Relaxed structures from a DFT study of an O vacancy holding one H in amorphous In2O3

They can include metastable forms and reference structures, such as a clean host or a free molecule. Learned potentials proposed many of the starting structures, and made any amorphous part.

A periodic cell (HIn72O107, charge +1), relaxed in HSE06:
180
Lattice="13.4333 0 0 0 13.4333 0 0 0 13.4333" pbc="T T T"
In 13.129 8.021 0.081
O 11.987 0.344 0.152
O 6.842 3.062 0.249
In 9.902 6.701 0.193
In 2.067 10.743 0.22
In 7.576 1.152 0.324
O 5.551 7.385 0.316
In 9.746 10.079 0.284
O 1.07 4.007 0.369
O 3.943 4.686 0.665
In 12.559 4.786 0.834
O 3.025 12.411 0.936
In 12.618 11.835 0.965
O 11.172 8.392 1.066
O 0.552 9.585 1.164
In 2.727 2.896 1.348
O 6 13.404 1.312
O 1.122 1.415 1.445
In 7.979 4.4 1.351
In 7.28 8.321 1.416
O 6.078 10.125 1.461
In 10.566 1.173 1.602
O 12.07 2.854 1.63
O 3.468 9.641 1.556
O 8.434 6.515 1.765
In 7.463 11.793 1.774
O 0.096 6.51 1.949
O 10.918 5.39 1.993
In 4.941 6.218 2.009
O 8.639 0.284 2.125
In 1.976 8.285 2.084
O 8.645 9.936 2.06
O 11.021 11.569 2.32
O 9.213 3 2.421
O 6.347 4.837 2.601
O 0.374 12.181 2.636
In 2.139 13.245 2.616
O 3.592 1.489 2.725
O 3.054 6.634 2.747
In 11.548 7.191 2.773
In 13.405 2.163 3.148
O 1.784 3.575 3.129
In 4.73 10.467 3.095
O 6.308 7.655 3.205
In 5.289 0.408 3.341
O 11.659 0.869 3.383
In 1.347 5.576 3.387
O 6.458 2.112 3.494
In 10.15 10.041 3.514
In 10.703 3.898 3.601
O 6.361 11.902 3.611
O 3.659 12.214 3.838
In 8.387 1.557 3.891
O 9.956 7.954 3.935
In 8.103 6.77 4.038
O 1.404 8.79 4.033
In 12.239 12.39 4.004
O 1.307 0.978 4.355
O 12.635 3.726 4.37
In 3.022 2.438 4.544
In 6.055 3.975 4.488
O 12.443 6.988 4.58
O 11.903 10.445 4.652
O 9.531 5.256 4.765
O 4.672 9.363 4.859
O 4.093 4.162 5.034
O 9.04 10.754 5.05
O 9.867 2.506 5.127
In 13.014 8.877 5.17
O 4.518 1.036 5.421
O 1.415 5.612 5.367
O 6.658 5.811 5.367
O 7.917 0.306 5.479
In 7.335 11.786 5.461
In 2.724 8.967 5.582
In 5.801 7.755 5.676
In 10.764 6.643 5.861
O 7.952 7.995 5.946
In 3.658 12.493 5.995
O 12.393 13.216 6.029
O 7.076 3.017 6.054
O 1.931 2.882 6.336
In 0.144 4.196 6.259
In 0.691 0.959 6.351
In 10.966 1.444 6.522
In 8.698 4.068 6.545
In 3.145 5.329 6.479
O 3.693 7.36 6.58
O 2.565 10.799 6.566
In 6.423 1.107 6.706
In 9.233 9.513 6.712
O 5.613 12.272 6.713
O 11.131 8.456 6.794
O 0.795 8.658 6.779
O 12.223 5.562 7.008
O 12.782 2.371 7.196
O 2.423 0.266 7.281
O 9.507 5.796 7.447
O 7.858 11.042 7.397
In 3.266 2.17 7.797
O 5.94 7.858 7.847
O 10.023 2.984 7.874
O 1.496 5.438 7.911
O 10.527 0.087 8.077
In 7.726 6.859 8.103
In 0.355 7.099 8.066
In 12.216 12.066 8.107
O 5.255 1.944 8.226
In 1.231 10.402 8.159
O 3.845 4.392 8.295
O 10.588 10.694 8.256
In 6.087 10.996 8.442
H 1.252 0.184 8.527
O 7.666 0.644 8.542
In 11.071 4.739 8.543
O 7.326 4.791 8.661
In 4.036 8.056 8.679
O 8.899 8.489 8.661
O 0.342 0.246 8.912
In 9.072 12.017 8.875
In 10.941 8.633 8.968
O 4.406 10.055 9.049
O 1.887 8.406 9.087
In 5.572 3.959 9.29
In 9.424 1.547 9.384
O 1.973 2.546 9.405
O 12.2 7.031 9.382
O 12.918 4.166 9.539
In 13.135 2.144 9.659
In 2.109 4.688 9.706
O 1.849 11.331 9.915
O 5.535 12.431 9.858
In 6.205 0.945 10.021
O 7.745 10.758 10.063
O 10.369 4.984 10.492
O 7.657 6.934 10.46
O 12.217 12.242 10.478
O 11.229 1.698 10.605
O 3.896 7.118 10.567
In 3.808 11.361 10.629
O 5.012 2.485 10.735
O 8.467 2.857 10.727
In 8.194 4.941 10.744
O 9.136 13.123 10.656
In 8.327 8.88 10.846
O 10.494 9.239 10.928
In 12.442 5.583 11.034
In 0.901 12.806 11.002
O 1.121 6.026 11.065
In 1.997 8.122 11.195
In 2.862 1.96 11.261
O 6.04 4.956 11.305
In 12.235 10.386 11.357
O 3.074 13.307 11.41
O 0.701 1.448 11.517
O 3.073 4.104 11.482
In 5.76 7.03 11.543
O 0.025 8.809 11.621
In 7.045 11.872 11.648
O 6.261 9.034 11.671
In 10.809 13.307 11.846
In 10.199 3.184 11.965
O 6.496 0.442 12.082
O 3.086 9.759 12.077
O 5.094 11.483 12.407
O 12.157 3.695 12.455
In 5.139 3.579 12.631
O 0.459 11.653 12.697
O 9.051 4.883 12.915
In 2.283 5.43 12.888
O 11.941 6.384 12.889
O 11.166 11.263 12.909
O 8.701 8.373 13.031
O 9.602 1.479 13.144
O 3.802 1.957 13.209
In 4.908 9.525 13.232
In 4.486 13.349 13.217
In 13.28 2.039 13.324
O 1.861 7.399 13.346
O 8.286 11.618 13.283
